Relaxed structures from a DFT study of the aqueous equilibrium [Fe(H2O)6]³⁺ + H2NSO3⁻ ⇌ [Fe(H2NSO3)(H2O)5]²⁺ + H2O; ligand, in any protonation state: sulfamate

They can include metastable forms and fragments. Learned potentials proposed many of the starting structures.

A dissolved species (1 Fe, 12 H, 1 N, 8 O and 1 S atoms, charge +2, sextet), relaxed in B3LYP-D4 in a continuum of water:
23
pbc="F F F"
Fe 0.182 0.318 0.389
O 0.463 -2.8 -1.642
S -0.533 -1.89 -2.157
N -1.083 -1.043 -0.725
O -1.723 -2.5 -2.71
O 0.003 -0.801 -2.977
H -1.913 -0.494 -0.986
H -1.402 -1.754 -0.052
O 1.3 0.646 -1.242
O -1.024 1.888 -0.112
O 1.334 1.604 1.506
O 1.395 -1.19 0.995
O -1.055 -0.06 1.981
H 1.62 1.546 -1.432
H 0.943 0.235 -2.082
H -0.694 2.555 -0.74
H -1.508 2.358 0.59
H 0.95 2.445 1.812
H 1.879 1.249 2.23
H 2.327 -1.194 0.713
H 1.361 -1.504 1.916
H -2.02 0.044 1.893
H -0.803 0.341 2.832

A dissolved species (1 Fe, 12 H, 1 N, 8 O and 1 S atoms, charge +2, sextet), relaxed in B3LYP-D4 in a continuum of water:
23
pbc="F F F"
Fe -0.402 0.069 0.355
O 1.287 0.274 -2.965
S 1.978 -0.598 -2.044
N 1.599 0.085 -0.475
O 3.423 -0.581 -2.121
O 1.413 -1.945 -1.942
H 2.19 -0.384 0.225
H 1.889 1.073 -0.489
O 0.258 -1.039 1.934
O -0.816 -1.618 -0.643
O -1.12 1.27 -1.113
O -2.29 0.075 1.177
O 0.154 1.77 1.364
H -1.663 -1.693 -1.116
H -1.826 0.948 -1.702
H -2.876 0.833 1.004
H -0.002 -1.976 1.984
H 0.91 1.735 1.979
H -2.395 -0.167 2.114
H -0.554 2.265 1.814
H -1.288 2.212 -0.932
H 0.208 -0.67 2.834
H -0.076 -1.936 -1.24

A dissolved species (1 Fe, 12 H, 1 N, 8 O and 1 S atoms, charge +2, sextet), relaxed in B3LYP-D4 in a continuum of water:
23
pbc="F F F"
Fe 0.103 -0.166 0.766
O -1.005 -0.801 -0.724
S -0.902 -0.7 -2.232
N -1.06 0.934 -2.479
O 0.443 -1.026 -2.665
O -1.984 -1.43 -2.833
H -0.637 1.212 -3.372
H -2.043 1.227 -2.452
O -0.034 -2.03 1.622
O -1.482 0.382 1.943
O 0.046 1.706 -0.058
O 1.797 -0.694 -0.292
O 1.383 0.46 2.238
H 0.863 2.234 -0.036
H 1.61 -0.863 -1.245
H 2.313 0.659 2.029
H -0.141 -2.79 1.022
H -1.62 1.327 2.131
H -1.645 -0.106 2.769
H 0.643 -2.278 2.277
H 1.072 1.153 2.847
H 2.559 -0.089 -0.254
H -0.281 1.682 -1.001

A dissolved species (1 Fe, 12 H, 1 N, 8 O and 1 S atoms, charge +2, sextet), relaxed in B3LYP-D4 in a continuum of water:
23
pbc="F F F"
Fe 0.019 0.202 -0.683
O -0.341 -1.332 0.691
S -0.816 -1.349 2.086
N 0.408 -0.292 2.854
O -2.037 -0.634 2.308
O -0.637 -2.619 2.721
H 0.09 0.015 3.785
H 1.307 -0.786 2.955
O 0.345 1.487 -2.284
O -0.578 -1.257 -2.098
O 1.952 -0.508 -0.972
O -1.974 0.768 -0.737
O 0.473 1.32 0.719
H 2.679 0.085 -0.716
H -2.475 0.637 -1.561
H -0.225 -1.169 -3
H 1.253 1.814 -2.407
H 0.753 2.238 0.575
H -2.206 1.648 -0.397
H 2.181 -0.879 -1.841
H 0.542 0.543 2.208
H -0.242 2.261 -2.356
H -0.472 -2.191 -1.851

A dissolved species (1 Fe, 14 H, 1 N, 9 O and 1 S atoms, charge +2, sextet), relaxed in B3LYP-D4 in a continuum of water:
26
pbc="F F F"
Fe 0.486 0.417 0.275
O -0.439 -1.181 0.967
S -1.08 -2.379 0.3
N -2.333 -1.719 -0.565
O -1.613 -3.246 1.318
O -0.159 -2.949 -0.662
H -2.334 -2.045 -1.536
H -3.239 -1.896 -0.122
O -0.274 1.383 2.052
O 2.146 0.597 1.596
O -1.601 0.988 -0.132
O 1.122 2.257 -0.426
O 1.953 -1.12 -0.273
O 0.204 0.069 -1.83
H -1.19 1.644 1.853
H 0.175 2.19 2.357
H 2.973 0.21 1.26
H 2.377 1.467 1.965
H -1.764 1.687 -0.787
H -2.069 0.174 -0.445
H 1.264 2.958 0.234
H 0.619 2.656 -1.157
H 2.633 -0.886 -0.928
H 1.489 -1.911 -0.62
H -0.345 0.704 -2.319
H 0.998 -0.069 -2.373

A dissolved species (1 Fe, 12 H, 1 N, 8 O and 1 S atoms, charge +2, sextet), relaxed in B3LYP-D4 in a continuum of water:
23
pbc="F F F"
Fe -0.612 -0.362 0.284
O -0.035 1.458 -0.176
S 1.305 2.167 -0.167
N 2.155 1.305 -1.305
O 1.991 1.923 1.087
O 1.125 3.535 -0.565
H 1.895 1.582 -2.258
H 3.166 1.423 -1.174
O 0.546 -0.256 1.973
O 0.967 -1.138 -0.782
O -2.214 0.219 1.421
O -1.074 -2.315 0.707
O -1.87 -0.341 -1.337
H 1.56 -0.401 -1.106
H -1.615 0.212 -2.098
H -2.216 0.003 2.37
H 0.985 -1.075 2.261
H -0.745 -3.03 0.133
H -1.991 -2.535 0.947
H -3.111 0.05 1.082
H 1.229 0.454 1.947
H 0.746 -1.69 -1.552
H -2.186 -1.191 -1.692

A dissolved species (1 Fe, 12 H, 1 N, 8 O and 1 S atoms, charge +2, sextet), relaxed in B3LYP-D4 in a continuum of water:
23
pbc="F F F"
Fe 0.269 0.712 0.07
O -0.086 -0.888 1.156
S -0.919 -2.132 0.925
N -0.082 -2.873 -0.305
O -0.925 -2.934 2.118
O -2.205 -1.782 0.354
H 0.752 -3.356 0.045
H -0.681 -3.533 -0.812
O -0.106 1.905 1.694
O 0.742 -0.519 -1.482
O -1.706 0.769 -0.549
O 0.491 2.381 -1.106
O 2.256 0.809 0.552
H 2.908 0.624 -0.148
H 0.42 -0.283 -2.37
H -2.188 -0.06 -0.319
H 1.383 2.602 -1.427
H -0.722 1.579 2.373
H 0.496 -1.472 -1.306
H -0.125 2.525 -1.846
H -0.316 2.843 1.539
H 2.586 1.572 1.059
H -2.241 1.512 -0.217

A dissolved species (1 Fe, 12 H, 1 N, 8 O and 1 S atoms, charge +2, sextet), relaxed in B3LYP-D4 in a continuum of water:
23
pbc="F F F"
Fe -0.022 0.356 0.61
O 1.017 -0.999 -0.595
S 1.119 -1.168 -2.057
N -0.61 -1.392 -2.469
O 1.464 0.025 -2.771
O 1.739 -2.401 -2.434
H -0.759 -1.293 -3.484
H -0.939 -2.323 -2.173
O -0.819 1.645 2.037
O -1.336 0.469 -0.686
O -0.934 -1.206 1.633
O 1.615 0.058 1.921
O 1.084 1.966 -0.083
H 1.699 2.402 0.532
H -1.684 1.403 2.412
H -0.716 -1.326 2.574
H 2.062 -0.805 1.883
H -2.133 1.01 -0.564
H 0.611 2.669 -0.561
H -1.901 -1.276 1.555
H 1.465 0.247 2.862
H -1.149 -0.648 -1.937
H -0.872 2.586 1.796

A dissolved species (1 Fe, 12 H, 1 N, 8 O and 1 S atoms, charge +2, sextet), relaxed in B3LYP-D4 in a continuum of water:
23
pbc="F F F"
Fe 0.286 0.705 0.106
O -0.106 -0.95 1.095
S -0.972 -2.158 0.796
N -0.157 -2.847 -0.479
O -0.993 -3.025 1.941
O -2.25 -1.742 0.252
H 0.66 -3.379 -0.16
H -0.776 -3.455 -1.025
O -0.062 1.778 1.818
O 0.743 -0.449 -1.509
O -1.684 0.84 -0.512
O 0.539 2.442 -0.958
O 2.276 0.736 0.588
H 2.618 1.456 1.146
H 0.433 -0.161 -2.386
H -2.183 0.007 -0.334
H 1.436 2.672 -1.259
H -0.684 1.409 2.471
H 0.477 -1.405 -1.384
H -0.071 2.639 -1.692
H -0.248 2.73 1.745
H 2.924 0.587 -0.124
H -2.206 1.571 -0.136

A dissolved species (1 Fe, 12 H, 1 N, 8 O and 1 S atoms, charge +2, sextet), relaxed in B3LYP-D4 in a continuum of water:
23
pbc="F F F"
Fe -0.576 -0.225 0.449
O 0.856 1.118 0.415
S 1.553 1.878 -0.694
N 2.306 0.652 -1.525
O 0.579 2.424 -1.618
O 2.504 2.792 -0.124
H 2.54 0.945 -2.479
H 3.154 0.337 -1.041
O -2.033 -1.665 0.342
O -1.625 0.937 -0.874
O 0.455 -1.262 1.889
O -1.612 0.668 1.977
O 0.327 -1.235 -1.096
H -1.849 -2.513 -0.1
H -2.555 -1.859 1.142
H -2.182 0.48 -1.529
H -1.07 1.591 -1.359
H 1.428 -1.231 1.86
H 0.203 -2.188 2.056
H -2.507 1.008 1.799
H -1.636 0.229 2.846
H 0.612 -2.149 -0.916
H 1.128 -0.733 -1.421

A dissolved species with 12 outer waters (1 Fe, 36 H, 1 N, 20 O and 1 S atoms, charge +2, sextet), relaxed in B3LYP-D4 in a continuum of water:
59
pbc="F F F"
Fe 0.679 0.58 -0.11
O 1.468 2.358 -0.652
S 2.716 2.962 -1.216
N 3.16 1.856 -2.364
O 3.806 2.993 -0.261
O 2.402 4.248 -1.812
H 2.471 1.836 -3.134
H 4.102 2.049 -2.718
O 1.428 0.806 1.76
O 2.452 -0.308 -0.769
O -1.033 1.371 0.566
O 0.056 -1.339 0.364
O -0.167 0.377 -1.945
H 2.871 0.25 -1.473
H 0.141 0.939 -2.718
H -1.259 1.219 1.547
H 1.1 0.132 2.42
H 0.613 -2.028 -0.078
H -0.891 -1.543 0.072
H -1.876 1.158 0.077
H 2.425 0.899 1.852
H 2.319 -1.223 -1.127
H -0.35 -0.539 -2.289
O 1.58 -2.76 -1.376
H 1.98 -3.641 -1.405
H 0.839 -2.746 -2.027
O -1.753 0.843 3.006
H -1.146 0.103 3.234
H -2.624 0.427 2.808
O -2.339 -1.919 -0.519
H -2.853 -2.394 0.172
H -2.787 -1.046 -0.616
O 1.363 -2.617 5.143
H 2.292 -2.843 4.973
H 0.927 -3.472 5.286
O 0.686 1.868 -3.944
H 0.453 1.572 -4.837
H 0.355 2.8 -3.86
O -4.166 -0.221 2.111
H -4.116 -1.202 2.016
H -4.992 -0.04 2.586
O 0.069 4.454 -3.417
H -0.729 4.567 -2.878
H 0.814 4.532 -2.787
O 0.229 -1.073 3.197
H 0.121 -1.585 2.374
H 0.642 -1.67 3.868
O -3.403 0.6 -0.374
H -3.858 0.431 0.489
H -4.021 1.099 -0.929
O -3.781 -2.927 1.624
H -4.555 -3.493 1.477
H -3.253 -3.389 2.295
O -0.716 -2.152 -2.703
H -1.099 -2.341 -3.574
H -1.436 -2.284 -2.043
O 4.024 1.214 1.887
H 4.084 1.821 1.119
H 4.536 0.431 1.631

A dissolved species with 12 outer waters (1 Fe, 36 H, 1 N, 20 O and 1 S atoms, charge +2, sextet), relaxed in B3LYP-D4 in a continuum of water:
59
pbc="F F F"
Fe -0.243 0.067 -0.279
O -1.02 -0.945 1.377
S -1.62 -0.437 2.629
N -0.348 0.601 3.217
O -2.74 0.442 2.427
O -1.75 -1.462 3.627
H -0.683 1.139 4.061
H 0.505 -0.004 3.467
O 0.623 0.826 -2.044
O -0.568 -1.767 -1.413
O 1.569 -0.768 0.093
O -2.158 0.503 -0.857
O -0.041 1.672 0.689
H 2.359 -0.178 0.249
H -2.465 0.123 -1.723
H -1.291 -1.633 -2.079
H 1.148 0.101 -2.471
H 0.717 2.223 0.403
H -2.396 1.464 -0.774
H 1.633 -1.56 0.7
H -0.098 1.247 2.428
H -0.028 1.121 -2.741
H 0.243 -1.912 -1.956
O -1.353 1.899 5.446
H -0.702 2.041 6.152
H -1.707 2.783 5.256
O 1.705 -1.5 -2.971
H 2.571 -1.778 -2.633
H 1.711 -1.723 -3.915
O 3.618 0.892 0.45
H 3.225 1.69 0.012
H 4.412 0.67 -0.06
O 1.592 -2.886 1.691
H 2.341 -3.493 1.591
H 0.804 -3.353 1.305
O -2.317 3.051 -0.083
H -1.452 2.765 0.296
H -2.096 3.749 -0.719
O -2.443 -0.823 -3.125
H -3.255 -1.159 -3.577
H -2.037 -0.141 -3.7
O -0.594 -3.893 0.447
H -0.668 -3.205 -0.251
H -0.444 -4.723 -0.031
O 2.131 2.793 -0.748
H 1.696 2.259 -1.446
H 2.365 3.643 -1.151
O 1.737 -1.006 3.766
H 1.704 -1.714 3.086
H 2.541 -0.468 3.555
O -4.701 -1.836 -4.28
H -4.546 -2.255 -5.141
H -5.394 -1.179 -4.45
O -1.084 1.442 -4.028
H -1.643 2.226 -3.904
H -0.634 1.584 -4.876
O 3.9 0.574 3.17
H 3.822 0.783 2.21
H 3.845 1.43 3.622
